Relaxed point defects in AsY2Te2Rb (P-3m1)

Each is one defect in a periodic cell, named by the atoms that it adds and removes. Nearby atoms may have rearranged, and its site needn't be the most stable one. Unless it was free, the lattice is the bulk crystal's, which may come from another functional.

One Te vacancy (As9Rb9Te17Y18, charge +2), relaxed in r2SCAN+rVV10:
53
Lattice="-12.9262 0 0 -6.4631 -11.1945 0 -6.4631 3.7315 11.9386" pbc="T T T"
As -10.772 -11.188 0.014
As -15.072 -3.739 0.016
As -6.468 -3.737 0.016
As -12.904 0.009 0.043
As -17.232 -7.499 0.054
As -8.648 0.016 0.056
Y -14.927 -8.621 1.475
Y -6.612 -8.624 1.473
Y -10.771 -1.42 1.472
Y -10.772 -8.717 1.647
Y -12.934 -4.973 1.649
Y -4.31 -4.979 1.632
Y -6.466 -1.246 1.631
Y -2.155 -1.246 1.633
Y -8.61 -4.974 1.651
Te -13.004 -9.936 3.407
Te -8.534 -9.934 3.406
Te -15.111 -6.298 3.409
Te -6.441 -6.301 3.401
Te -10.773 -6.218 3.4
Te -4.313 -2.488 3.41
Te -12.871 -2.421 3.408
Te -8.676 -2.431 3.401
Rb -6.488 -3.746 5.944
Rb -17.234 -7.453 6.011
Rb -8.644 -7.45 5.992
Rb -12.898 -7.449 5.993
Rb -10.772 -3.765 5.994
Rb -15.061 -3.741 5.952
Rb -12.93 -0.008 6.013
Rb -8.612 -0.007 6.009
Rb -4.308 0.019 5.951
Te -17.234 -4.974 8.523
Te -19.383 -1.252 8.527
Te -15.08 -1.249 8.53
Te -10.767 -1.239 8.541
Te -12.916 2.48 8.542
Te -8.624 2.477 8.536
Te -21.538 -4.975 8.559
Te -12.931 -4.973 8.561
Te -17.231 2.474 8.558
Y -23.696 -6.221 10.326
Y -19.364 -6.229 10.286
Y -15.094 -6.237 10.288
Y -21.541 -2.465 10.288
Y -17.228 -2.488 10.276
Y -12.916 -2.466 10.29
Y -19.408 1.236 10.287
Y -15.055 1.235 10.289
Y -10.767 1.243 10.344
As -19.358 -3.715 11.928
As -15.112 -3.718 11.922
As -17.238 -0.041 11.924

One As vacancy (As8Rb9Te18Y18, charge +3), relaxed in r2SCAN+rVV10:
53
Lattice="-12.9262 0 0 -6.4631 -11.1945 0 -6.4631 3.7315 11.9386" pbc="T T T"
As -17.231 -7.465 0
As -10.771 -3.732 -0.001
As -6.464 -3.735 0.02
As -8.611 0 0
Y -15.054 -8.695 1.64
Y -10.797 -8.696 1.638
Y -12.927 -5.005 1.637
Y -8.628 -4.983 1.616
Y -4.306 -4.982 1.621
Y -6.466 -1.241 1.621
Y -6.459 -8.42 1.73
Y -10.521 -1.385 1.727
Y -2.408 -1.392 1.728
Te -17.306 -9.99 3.249
Te -8.532 -9.997 3.235
Te -12.924 -2.393 3.232
Te -12.924 -9.96 3.411
Te -15.085 -6.214 3.409
Te -10.769 -6.218 3.409
Te -6.467 -6.127 3.479
Te -8.54 -2.538 3.474
Te -4.389 -2.534 3.48
Rb -17.189 -7.541 5.968
Rb -12.926 -7.468 5.986
Rb -8.665 -7.547 5.967
Rb -19.387 -3.734 5.966
Rb -14.978 -3.732 5.969
Rb -10.872 -3.735 5.968
Rb -12.924 0.002 5.951
Rb -17.184 0.08 5.969
Rb -8.662 0.075 5.969
Te -21.464 -4.933 8.457
Te -17.309 -4.929 8.465
Te -19.384 -1.339 8.46
Te -10.764 -1.254 8.528
Te -15.08 -1.248 8.528
Te -12.926 2.492 8.526
Te -12.925 -5.074 8.704
Te -17.317 2.532 8.7
Te -8.545 2.523 8.687
Y -23.441 -6.074 10.209
Y -15.327 -6.083 10.21
Y -19.391 0.954 10.207
Y -19.386 -6.226 10.316
Y -21.545 -2.485 10.316
Y -17.222 -2.482 10.321
Y -12.923 -2.462 10.3
Y -15.054 1.23 10.3
Y -10.796 1.228 10.296
As -19.386 -3.732 11.916
As -15.08 -3.734 11.937
As -8.619 -0.002 11.937
As -10.776 3.728 11.937

One As vacancy (As8Rb9Te18Y18, charge +1), relaxed in r2SCAN+rVV10:
53
Lattice="-12.9262 0 0 -6.4631 -11.1945 0 -6.4631 3.7315 11.9386" pbc="T T T"
As -8.618 -7.463 0
As -15.079 -3.733 0.001
As -6.464 -3.736 0
As -4.309 -0.002 0.001
Y -15.078 -8.708 1.629
Y -10.78 -8.705 1.628
Y -12.927 -4.984 1.628
Y -8.62 -4.978 1.61
Y -4.31 -4.981 1.61
Y -10.682 -1.297 1.649
Y -6.468 -1.247 1.61
Y -6.463 -8.603 1.651
Y -2.254 -1.302 1.653
Te -17.271 -9.97 3.341
Te -8.58 -9.97 3.333
Te -12.925 -2.441 3.33
Te -12.927 -9.957 3.398
Te -15.084 -6.216 3.398
Te -10.769 -6.215 3.401
Te -6.458 -6.199 3.409
Te -8.598 -2.495 3.409
Te -4.332 -2.5 3.404
Rb -21.557 -7.491 5.969
Rb -17.214 -7.496 5.969
Rb -12.924 -7.47 5.968
Rb -15.038 -3.734 5.968
Rb -10.811 -3.731 5.968
Rb -6.463 -3.733 5.968
Rb -12.926 0.002 5.969
Rb -8.637 0.028 5.966
Rb -4.294 0.024 5.968
Te -21.52 -4.964 8.531
Te -17.256 -4.971 8.531
Te -19.393 -1.269 8.528
Te -15.081 -1.25 8.536
Te -10.767 -1.251 8.538
Te -12.923 2.489 8.538
Te -12.921 -5.026 8.607
Te -17.271 2.504 8.602
Te -8.578 2.503 8.597
Y -23.594 -6.165 10.284
Y -19.385 -6.22 10.327
Y -15.167 -6.169 10.288
Y -21.541 -2.486 10.327
Y -17.23 -2.488 10.327
Y -12.922 -2.483 10.309
Y -19.386 1.135 10.286
Y -15.07 1.24 10.31
Y -10.772 1.241 10.308
As -19.386 -3.73 11.936
As -10.771 -3.734 11.936
As -17.232 -0.003 11.937
As -15.079 3.73 11.936

One As vacancy (As8Rb9Te18Y18, charge +2, atomic moments summing to 0.4 μB), relaxed in r2SCAN+rVV10:
53
Lattice="-12.9262 0 0 -6.4631 -11.1945 0 -6.4631 3.7315 11.9386" pbc="T T T"
As -17.232 -7.465 -0.001
As -8.617 -7.465 -0.001
As -10.77 -3.733 -0.001
As -6.464 -3.736 0.009
As -8.613 -0.001 -0.001
As -4.311 -0.003 -0.001
Y -15.065 -8.701 1.637
Y -10.788 -8.702 1.633
Y -12.927 -4.994 1.633
Y -8.624 -4.981 1.614
Y -4.308 -4.981 1.617
Y -6.465 -1.244 1.616
Y -6.462 -8.52 1.687
Y -10.611 -1.336 1.686
Y -2.325 -1.343 1.687
Te -17.284 -9.976 3.303
Te -8.56 -9.982 3.293
Te -12.927 -2.422 3.29
Te -12.925 -9.958 3.405
Te -15.085 -6.214 3.404
Te -10.77 -6.218 3.404
Te -6.462 -6.169 3.44
Te -8.572 -2.513 3.435
Te -4.354 -2.514 3.44
Rb -17.203 -7.515 5.969
Rb -12.925 -7.469 5.978
Rb -8.647 -7.517 5.967
Rb -19.388 -3.733 5.969
Rb -15.011 -3.733 5.97
Rb -10.839 -3.733 5.967
Rb -17.203 0.05 5.969
Rb -12.925 0.002 5.958
Rb -8.647 0.048 5.968
Te -21.496 -4.952 8.5
Te -17.277 -4.954 8.5
Te -19.388 -1.297 8.497
Te -10.766 -1.252 8.533
Te -15.081 -1.249 8.533
Te -12.925 2.491 8.532
Te -12.925 -5.045 8.647
Te -17.29 2.515 8.643
Te -8.566 2.511 8.634
Y -19.389 1.054 10.249
Y -19.384 -6.223 10.321
Y -23.527 -6.124 10.25
Y -15.24 -6.131 10.251
Y -21.542 -2.485 10.32
Y -17.226 -2.486 10.323
Y -12.923 -2.473 10.303
Y -15.062 1.235 10.303
Y -10.785 1.234 10.3
As -19.386 -3.731 11.927
As -8.618 -0.001 11.937

One Rb vacancy (As9Rb8Te18Y18, charge -1), relaxed in r2SCAN+rVV10:
53
Lattice="-12.9262 0 0 -6.4631 -11.1945 0 -6.4631 3.7315 11.9386" pbc="T T T"
As -6.461 -3.735 0.02
Y -15.094 -8.717 1.643
Y -10.761 -8.716 1.64
Y -6.466 -8.72 1.615
Y -12.927 -4.965 1.641
Y -8.626 -4.983 1.618
Y -4.304 -4.981 1.62
Y -10.782 -1.243 1.615
Y -6.464 -1.242 1.62
Y -2.15 -1.245 1.615
Te -17.279 -9.974 3.384
Te -12.926 -9.965 3.434
Te -8.578 -9.975 3.383
Te -15.093 -6.212 3.433
Te -10.761 -6.212 3.435
Te -6.464 -6.22 3.388
Te -8.619 -2.489 3.389
Te -4.31 -2.488 3.391
Te -12.928 -2.441 3.385
Rb -21.483 -7.57 5.967
Rb -17.294 -7.572 5.965
Rb -12.923 -7.464 5.979
Rb -6.462 -3.733 5.951
Rb -15.018 -3.626 5.965
Rb -10.828 -3.629 5.963
Rb -17.115 -0.001 5.966
Rb -8.736 -0.003 5.964
Te -21.553 -4.983 8.497
Te -17.218 -4.983 8.495
Te -12.919 -4.977 8.538
Te -19.384 -1.234 8.5
Te -15.035 -1.224 8.546
Te -10.808 -1.224 8.545
Te -12.92 2.436 8.547
Te -17.228 2.483 8.542
Te -8.612 2.483 8.539
Y -23.687 -6.216 10.31
Y -19.384 -6.232 10.287
Y -15.08 -6.215 10.307
Y -21.551 -2.481 10.289
Y -17.218 -2.482 10.288
Y -12.921 -2.478 10.313
Y -19.384 1.237 10.31
Y -15.066 1.237 10.315
Y -10.772 1.237 10.315
As -21.537 -7.459 11.933
As -17.237 -7.458 11.933
As -12.926 -7.464 11.911
As -23.689 -3.733 11.935
As -19.388 -3.733 11.933
As -15.086 -3.734 11.934
As -21.536 -0.009 11.934
As -17.238 -0.009 11.933

One Y vacancy (As9Rb9Te18Y17, charge -3), relaxed in r2SCAN+rVV10:
53
Lattice="-12.9262 0 0 -6.4631 -11.1945 0 -6.4631 3.7315 11.9386" pbc="T T T"
As -12.925 -7.465 -0.001
As -10.768 -3.73 -0.001
As -6.461 -3.729 0.003
As -8.613 -0.001 0.001
As -4.312 -0.003 0.001
Y -15.161 -8.71 1.646
Y -10.696 -8.709 1.639
Y -4.353 -5.05 1.646
Y -12.928 -4.978 1.584
Y -8.581 -5.049 1.64
Y -10.816 -1.176 1.644
Y -6.467 -1.248 1.637
Y -2.115 -1.172 1.644
Te -17.234 -9.947 3.398
Te -12.928 -9.934 3.378
Te -8.627 -9.949 3.4
Te -15.057 -6.205 3.419
Te -10.795 -6.204 3.419
Te -6.466 -6.209 3.405
Te -12.927 -2.514 3.421
Te -8.631 -2.495 3.38
Te -4.295 -2.494 3.376
Rb -21.505 -7.487 5.92
Rb -17.273 -7.485 5.923
Rb -12.927 0.047 5.917
Rb -8.625 0.007 5.949
Rb -4.301 0.006 5.95
Rb -12.924 -7.486 5.982
Rb -15.097 -3.722 5.983
Rb -10.754 -3.723 5.984
Rb -6.463 -3.74 5.951
Te -21.551 -5.014 8.528
Te -17.224 -5.014 8.525
Te -12.92 -4.974 8.544
Te -19.383 -1.243 8.487
Te -15.045 -1.236 8.53
Te -10.802 -1.234 8.526
Te -17.206 2.508 8.528
Te -12.921 2.487 8.543
Te -8.642 2.507 8.524
Y -19.388 -6.205 10.329
Y -21.546 -2.49 10.312
Y -17.228 -2.493 10.312
Y -19.389 1.249 10.314
Y -15.089 1.238 10.332
Y -10.757 1.236 10.33
Y -23.747 -6.191 10.417
Y -15.031 -6.191 10.41
Y -12.924 -2.542 10.415
As -23.615 -3.684 11.888
As -15.159 -3.684 11.89
As -8.618 0.001 11.937
As -19.388 3.636 11.889

One Y vacancy (As9Rb9Te18Y17, charge -2, atomic moments summing to 0.6 μB), relaxed in r2SCAN+rVV10:
53
Lattice="-12.9262 0 0 -6.4631 -11.1945 0 -6.4631 3.7315 11.9386" pbc="T T T"
As -6.457 -3.729 0.007
As -8.611 0.001 0.005
As -4.315 -0.004 0.004
Y -15.148 -8.695 1.629
Y -10.732 -8.687 1.605
Y -12.925 -4.977 1.594
Y -8.595 -5.038 1.637
Y -4.334 -5.041 1.632
Y -6.475 -1.252 1.625
Y -10.815 -1.197 1.636
Y -2.116 -1.217 1.606
Te -17.252 -9.936 3.377
Te -12.925 -9.943 3.393
Te -8.627 -9.949 3.379
Te -15.06 -6.205 3.418
Te -10.795 -6.212 3.417
Te -6.461 -6.225 3.391
Te -12.934 -2.51 3.418
Te -8.627 -2.489 3.389
Te -4.302 -2.48 3.393
Rb -21.51 -7.472 5.932
Rb -17.261 -7.48 5.93
Rb -12.921 0.034 5.929
Rb -12.925 -7.476 5.99
Rb -6.473 -3.75 5.963
Rb -15.09 -3.73 5.992
Rb -10.759 -3.729 5.986
Rb -17.219 0.007 5.982
Rb -8.64 0.009 5.961
Te -21.55 -5.018 8.53
Te -17.223 -5.013 8.531
Te -19.383 -1.247 8.493
Te -15.033 -1.24 8.538
Te -10.8 -1.235 8.53
Te -17.202 2.522 8.537
Te -12.92 2.485 8.54
Te -8.642 2.507 8.526
Te -12.918 -4.971 8.56
Y -19.388 -6.208 10.321
Y -21.549 -2.494 10.302
Y -17.221 -2.49 10.3
Y -15.086 1.239 10.33
Y -10.76 1.238 10.322
Y -19.385 1.253 10.3
Y -23.743 -6.184 10.42
Y -15.03 -6.193 10.406
Y -12.917 -2.542 10.42
As -23.609 -3.678 11.892
As -19.388 -3.728 11.93
As -15.158 -3.69 11.906
As -17.235 -0.002 11.935
As -8.613 -0.004 11.93
As -19.39 3.637 11.903

One interstitial As atom (As10Rb9Te18Y18, charge +1), relaxed in r2SCAN+rVV10:
55
Lattice="-12.9262 0 0 -6.4631 -11.1945 0 -6.4631 3.7315 11.9386" pbc="T T T"
As -10.785 -11.184 0.017
As -8.613 -7.444 0.014
As -15.078 -3.75 0.015
As -10.753 -3.739 0.015
As -6.463 -3.732 0.02
As -12.923 0.001 0.01
Y -15.076 -8.696 1.384
Y -10.731 -8.666 1.582
Y -6.499 -8.687 1.6
Y -12.873 -4.96 1.583
Y -4.345 -4.964 1.6
Y -10.775 -1.288 1.599
Y -6.473 -1.287 1.597
Y -2.16 -1.247 1.632
Y -8.613 -4.973 1.664
Te -8.634 -9.952 3.398
Te -10.783 -6.225 3.414
Te -6.436 -6.238 3.419
Te -12.945 -2.497 3.4
Te -8.621 -2.455 3.415
Te -4.318 -2.49 3.409
Te -17.428 -10.063 3.471
Te -12.75 -10.014 3.478
Te -15.045 -6.043 3.466
As -15.071 -8.724 4.059
Rb -21.54 -7.476 5.973
Rb -19.391 -3.734 5.975
Rb -15.087 -3.662 6.032
Rb -10.785 -3.72 5.969
Rb -17.165 -0.042 6.033
Rb -13.005 -0.041 6.028
Rb -17.331 -7.411 6.087
Rb -12.812 -7.394 6.106
Rb -8.62 -0.125 6.097
Te -21.548 -4.981 8.533
Te -17.222 -4.959 8.558
Te -12.935 -4.95 8.566
Te -19.358 -1.243 8.557
Te -15.078 -1.244 8.571
Te -10.796 -1.24 8.561
Te -17.213 2.461 8.564
Te -12.932 2.467 8.56
Te -8.617 2.489 8.557
Y -23.707 -6.225 10.299
Y -19.377 -6.222 10.294
Y -15.077 -6.227 10.326
Y -21.54 -2.473 10.288
Y -17.217 -2.479 10.323
Y -12.932 -2.477 10.33
Y -15.073 1.233 10.33
Y -19.394 1.252 10.325
Y -10.761 1.251 10.328
As -19.366 -3.716 11.91
As -10.794 -3.719 11.92
As -15.082 3.709 11.925

One interstitial As atom (As10Rb9Te18Y18, charge +3), loosely relaxed in r2SCAN+rVV10:
55
Lattice="-12.9262 0 0 -6.4631 -11.1945 0 -6.4631 3.7315 11.9386" pbc="T T T"
As -12.913 -7.456 0.004
As -8.616 -7.432 0.001
As -15.081 -3.747 0.039
As -10.752 -3.744 0.005
As -12.913 0.011 0.039
As -8.625 -0.027 0.002
As -4.321 0.01 0.043
Y -15.066 -8.706 1.285
Y -10.692 -8.656 1.565
Y -6.531 -8.653 1.567
Y -12.846 -4.938 1.568
Y -4.398 -4.95 1.566
Y -10.761 -1.329 1.57
Y -6.482 -1.341 1.567
Y -2.149 -1.244 1.635
Y -8.619 -4.978 1.68
Te -17.265 -9.959 3.438
Te -12.886 -9.995 3.397
Te -8.607 -9.949 3.418
Te -15.106 -6.18 3.419
Te -10.799 -6.232 3.41
Te -6.434 -6.232 3.418
Te -12.927 -2.487 3.423
Te -8.622 -2.459 3.411
Te -4.313 -2.497 3.422
As -15.071 -8.714 4.23
Rb -21.542 -7.454 5.989
Rb -19.4 -3.738 5.991
Rb -15.073 -3.705 6.015
Rb -10.766 -3.731 5.993
Rb -17.206 -0.008 6.009
Rb -12.952 -0.019 6.013
Rb -17.409 -7.362 6.136
Rb -12.762 -7.368 6.142
Rb -8.612 -0.185 6.151
Te -15.081 -1.247 8.543
Te -8.618 2.496 8.544
Te -21.543 -4.975 8.565
Te -17.225 -4.943 8.577
Te -12.929 -4.946 8.575
Te -19.35 -1.253 8.575
Te -10.802 -1.248 8.577
Te -17.207 2.458 8.573
Te -12.949 2.461 8.575
Y -23.725 -6.237 10.278
Y -19.35 -6.235 10.276
Y -15.075 -6.23 10.323
Y -17.195 -2.464 10.305
Y -12.951 -2.469 10.301
Y -21.537 -2.447 10.277
Y -15.076 1.216 10.302
Y -19.399 1.253 10.322
Y -10.756 1.253 10.324
As -10.785 -3.73 11.937
As -12.949 -0.016 11.935

One interstitial As atom (As10Rb9Te18Y18, charge -1), loosely relaxed in r2SCAN+rVV10:
55
Lattice="-12.9262 0 0 -6.4631 -11.1945 0 -6.4631 3.7315 11.9386" pbc="T T T"
As -18.255 -9.326 0.006
As -8.656 -7.463 0.097
Y -15.234 -8.723 1.533
Y -10.829 -1.086 1.53
Y -10.849 -8.715 1.622
Y -12.928 -4.969 1.626
Y -8.649 -4.917 1.622
Y -2.209 -1.299 1.649
Y -6.482 -1.24 1.564
Y -4.28 -4.903 1.654
Y -6.736 -8.58 2.071
Te -13.027 -9.964 3.346
Te -8.667 -2.411 3.348
Te -15.069 -6.234 3.398
Te -10.78 -6.218 3.405
Te -12.903 -2.476 3.389
Te -4.347 -2.463 3.412
Te -8.804 -10.045 3.535
Te -6.477 -6.034 3.517
Te -17.28 -9.917 3.552
Rb -12.931 -7.543 5.918
Rb -15.054 -3.73 5.918
Rb -10.729 -3.698 5.918
Rb -6.377 -3.607 5.944
Rb -21.534 -7.468 5.955
Rb -17.213 -7.396 6
Rb -17.3 -0.141 5.964
Rb -12.959 -0.046 6.004
Rb -8.621 -0.014 6.001
Te -12.862 -5.025 8.391
Te -21.341 -4.887 8.376
Te -17.199 2.276 8.393
Te -19.321 -1.271 8.51
Te -10.777 -1.263 8.526
Te -12.898 2.479 8.512
Te -8.611 2.486 8.523
Te -17.128 -4.968 8.562
Te -15.012 -1.334 8.573
Y -23.402 -6.371 9.83
Y -19.302 -6.218 10.295
Y -21.459 -2.431 10.26
Y -19.397 1.173 10.275
Y -15.023 1.169 10.299
Y -10.752 1.226 10.298
Y -14.946 -6.22 10.371
Y -12.845 -2.649 10.394
Y -17.197 -2.503 10.359
As -21.472 -7.487 11.815
As -19.386 -3.733 11.925
As -23.457 -3.368 11.915
As -21.53 0 11.929
As -17.224 0.019 11.926
As -12.919 -0.029 11.935
As -6.666 3.403 11.937
As -10.759 3.727 11.929

One interstitial Rb atom (As9Rb10Te18Y18, charge +1), relaxed in r2SCAN+rVV10:
55
Lattice="-12.9262 0 0 -6.4631 -11.1945 0 -6.4631 3.7315 11.9386" pbc="T T T"
Y -15.074 -8.702 1.586
Y -10.776 -8.693 1.585
Y -6.476 -8.703 1.585
Y -12.915 -4.987 1.586
Y -8.635 -4.985 1.583
Y -4.31 -4.972 1.612
Y -10.776 -1.255 1.586
Y -6.461 -1.247 1.616
Y -2.161 -1.248 1.612
Te -17.24 -9.945 3.289
Te -6.508 -6.206 3.349
Te -8.633 -2.529 3.349
Te -12.9 -9.919 3.353
Te -8.651 -9.919 3.351
Te -15.044 -6.207 3.352
Te -10.771 -6.221 3.367
Te -12.917 -2.528 3.351
Te -4.308 -2.489 3.434
Rb -17.235 -6.904 5.847
Rb -13.401 -0.28 5.846
Rb -8.13 -0.288 5.847
Rb -12.903 -7.451 5.945
Rb -8.64 -7.451 5.943
Rb -10.77 -3.761 5.943
Rb -15.051 -3.748 5.976
Rb -6.492 -3.748 5.98
Rb -4.308 0.035 5.98
Rb -10.761 1.243 6.529
Te -21.541 -4.98 8.529
Te -12.918 -4.979 8.532
Te -17.229 2.49 8.532
Te -12.983 2.522 8.547
Te -8.552 2.518 8.55
Te -17.229 -4.931 8.592
Te -19.343 -1.267 8.595
Te -15.114 -1.268 8.591
Te -10.766 -1.317 8.55
Y -23.692 -6.217 10.309
Y -19.397 -6.202 10.325
Y -15.065 -6.202 10.326
Y -21.53 -2.505 10.324
Y -12.931 -2.503 10.327
Y -19.365 1.247 10.325
Y -15.095 1.245 10.327
Y -17.229 -2.486 10.361
Y -10.769 1.246 10.366
As -12.928 -7.464 11.931
As -19.392 -3.734 11.929
As -15.076 -3.736 11.928
As -10.772 -3.727 11.931
As -17.235 0.007 11.929
As -12.919 0.003 11.925
As -8.622 0.002 11.927
As -15.075 3.729 11.934
As -10.771 3.724 11.925

One interstitial Y atom (As9Rb9Te18Y19, charge +3), loosely relaxed in r2SCAN+rVV10:
55
Lattice="-12.9262 0 0 -6.4631 -11.1945 0 -6.4631 3.7315 11.9386" pbc="T T T"
As -17.229 -7.466 0.039
As -12.929 -7.464 0.041
As -8.619 0.006 0.042
Y -15.073 -8.705 1.441
Y -10.718 -8.699 1.588
Y -6.517 -8.702 1.592
Y -8.619 -4.976 1.574
Y -12.891 -4.933 1.585
Y -4.341 -4.935 1.597
Y -10.793 -1.296 1.587
Y -6.444 -1.293 1.594
Y -2.156 -1.246 1.597
Te -10.744 -6.2 3.31
Te -6.493 -6.203 3.312
Te -8.619 -2.521 3.313
Te -8.619 -9.968 3.403
Te -12.944 -2.478 3.4
Te -4.299 -2.477 3.406
Te -17.224 -9.942 3.524
Te -12.938 -9.943 3.52
Te -15.082 -6.235 3.524
Y -15.081 -8.712 5.034
Rb -8.616 -7.491 5.939
Rb -10.798 -3.72 5.937
Rb -6.442 -3.722 5.937
Rb -15.077 -3.678 6.021
Rb -17.191 -0.023 6.021
Rb -12.968 -0.026 6.021
Rb -17.799 -7.134 6.127
Rb -12.359 -7.132 6.129
Rb -8.618 -0.66 6.129
Te -8.615 2.484 8.144
Te -21.54 -4.978 8.495
Te -17.232 -4.918 8.591
Te -12.923 -4.916 8.592
Te -19.336 -1.28 8.59
Te -10.821 -1.275 8.593
Te -15.076 -1.242 8.592
Te -17.179 2.458 8.592
Te -12.97 2.458 8.593
Y -23.692 -6.214 10.308
Y -19.387 -6.215 10.302
Y -15.076 -6.201 10.281
Y -21.541 -2.492 10.306
Y -17.205 -2.473 10.344
Y -19.374 1.235 10.275
Y -10.781 1.235 10.287
Y -12.942 -2.472 10.352
Y -15.072 1.224 10.35
As -17.225 -7.469 11.907
As -12.937 -7.471 11.905
As -15.08 -3.762 11.935
As -17.258 0.013 11.936
As -12.9 0.014 11.934
As -8.616 0.011 11.906

Te in place of one Rb atom (As9Rb8Te19Y18, charge -1), relaxed in r2SCAN+rVV10:
54
Lattice="-12.9262 0 0 -6.4631 -11.1945 0 -6.4631 3.7315 11.9386" pbc="T T T"
As -17.199 -7.455 0
As -15.042 -3.72 0.025
As -10.771 -3.719 0.008
As -6.448 -3.712 0.04
Y -15.079 -8.718 1.63
Y -10.782 -8.666 1.627
Y -6.46 -8.695 1.601
Y -12.923 -4.987 1.637
Y -8.619 -4.96 1.622
Y -4.293 -4.965 1.624
Y -10.733 -1.192 1.581
Y -6.451 -1.236 1.643
Y -2.189 -1.195 1.572
Te -8.623 -9.901 3.276
Te -12.916 -2.38 3.311
Te -12.92 -9.953 3.44
Te -17.265 -9.949 3.354
Te -15.073 -6.258 3.399
Te -6.455 -6.2 3.396
Te -8.632 -2.469 3.399
Te -4.289 -2.484 3.391
Te -10.755 -6.175 3.452
Te -13.539 -1.111 5.932
Rb -17.043 -0.014 5.946
Rb -21.461 -7.61 5.961
Rb -17.315 -7.608 5.968
Rb -12.893 -7.469 5.994
Rb -15.216 -3.967 5.977
Rb -6.483 -3.707 5.952
Rb -10.878 -3.578 5.99
Rb -8.788 0.002 5.981
Te -21.554 -4.968 8.497
Te -17.269 -4.985 8.546
Te -19.364 -1.204 8.491
Te -17.211 2.487 8.544
Te -8.608 2.502 8.544
Te -12.931 -4.958 8.551
Te -15.009 -1.187 8.625
Te -12.909 2.463 8.578
Te -10.739 -1.216 8.651
Y -23.693 -6.197 10.297
Y -19.403 -6.218 10.31
Y -15.077 -6.195 10.317
Y -21.513 -2.47 10.309
Y -17.242 -2.48 10.304
Y -19.374 1.259 10.319
Y -15.05 1.293 10.349
Y -10.764 1.26 10.339
Y -12.878 -2.479 10.363
As -21.528 -7.436 11.937
As -17.257 -7.426 11.936
As -12.917 -7.437 11.899
As -19.382 -3.706 11.932
As -15.092 -3.689 11.916

Te in place of one Y atom (As9Rb9Te19Y17, charge +1), loosely relaxed in r2SCAN+rVV10:
54
Lattice="-12.9262 0 0 -6.4631 -11.1945 0 -6.4631 3.7315 11.9386" pbc="T T T"
As -6.479 -11.18 0.029
As -17.245 -7.47 0.048
As -8.621 -7.481 0.034
As -6.463 -3.733 0.01
As -8.613 -0.001 0.006
Y -15.034 -8.693 1.61
Y -10.822 -8.703 1.605
Te -6.464 -8.707 1.63
Y -12.927 -4.973 1.628
Y -8.643 -4.958 1.619
Y -4.275 -4.944 1.617
Y -10.767 -1.272 1.615
Y -2.179 -1.283 1.609
Y -6.469 -1.249 1.622
Te -17.276 -9.906 3.348
Te -8.579 -9.92 3.344
Te -12.927 -9.961 3.432
Te -6.454 -6.272 3.361
Te -15.073 -6.213 3.401
Te -10.777 -6.223 3.394
Te -12.935 -2.477 3.393
Te -8.629 -2.49 3.419
Te -4.318 -2.48 3.435
Rb -17.217 -7.456 5.974
Rb -8.631 -7.461 5.965
Rb -12.923 -7.445 5.983
Rb -19.397 -3.755 5.978
Rb -15.06 -3.738 5.98
Rb -10.803 -3.747 5.975
Rb -17.194 0.018 5.982
Rb -12.928 0.001 5.954
Rb -8.661 0.01 5.976
Te -21.557 -4.976 8.542
Te -17.23 -4.971 8.54
Te -10.783 -1.259 8.543
Te -19.389 -1.243 8.526
Te -15.066 -1.25 8.547
Te -12.927 2.487 8.517
Te -8.611 2.483 8.546
Te -12.927 -4.978 8.576
Te -17.234 2.49 8.552
Y -23.691 -6.22 10.327
Y -19.39 -6.229 10.301
Y -15.091 -6.224 10.324
Y -21.528 -2.477 10.289
Y -17.235 -2.475 10.295
Y -12.924 -2.484 10.333
Y -19.381 1.229 10.302
Y -15.067 1.249 10.313
Y -10.784 1.247 10.302
As -19.389 -3.721 11.922
As -17.235 -0.001 11.929
As -8.613 -0.003 11.924
As -10.792 3.72 11.935

As in place of one Rb atom (As10Rb8Te18Y18, charge +2), loosely relaxed in r2SCAN+rVV10:
54
Lattice="-12.9262 0 0 -6.4631 -11.1945 0 -6.4631 3.7315 11.9386" pbc="T T T"
As -12.922 -7.465 0.025
Y -6.466 -8.739 1.609
Y -8.623 -4.979 1.606
Y -4.313 -4.978 1.608
Y -10.8 -1.233 1.608
Y -6.467 -1.246 1.602
Y -2.138 -1.237 1.601
Y -15.141 -8.741 1.679
Y -10.725 -8.745 1.671
Y -12.935 -4.918 1.674
Te -6.466 -6.219 3.344
Te -8.616 -2.487 3.342
Te -4.315 -2.487 3.343
Te -17.296 -9.988 3.4
Te -12.927 -9.953 3.366
Te -8.561 -9.989 3.388
Te -15.087 -6.216 3.37
Te -10.771 -6.22 3.367
Te -12.929 -2.418 3.398
Rb -17.246 -7.485 5.894
Rb -12.93 -7.46 5.945
Rb -8.62 -7.493 5.878
Rb -15.068 -3.713 5.894
Rb -10.787 -3.728 5.878
Rb -6.462 -3.733 5.906
Rb -8.62 0.004 5.885
Rb -4.291 0.007 5.888
As -12.873 -0.012 7.304
Te -14.974 -1.166 8.41
Te -10.806 -1.224 8.426
Te -12.942 2.392 8.422
Te -21.523 -4.978 8.494
Te -17.25 -4.965 8.502
Te -12.918 -4.93 8.483
Te -19.376 -1.272 8.507
Te -17.208 2.471 8.488
Te -8.658 2.46 8.481
Y -23.705 -6.223 10.261
Y -15.071 -6.223 10.253
Y -19.39 1.246 10.258
Y -19.386 -6.129 10.382
Y -12.924 -2.569 10.388
Y -21.468 -2.536 10.384
Y -17.313 -2.541 10.397
Y -15.156 1.288 10.393
Y -10.706 1.28 10.381
As -12.922 -0.001 11.838
As -17.239 -7.451 11.892
As -12.926 -7.465 11.875
As -21.532 -7.442 11.892
As -15.092 -3.731 11.89
As -10.752 -3.732 11.893
As -17.246 -0.021 11.894
As -8.607 -0.018 11.899
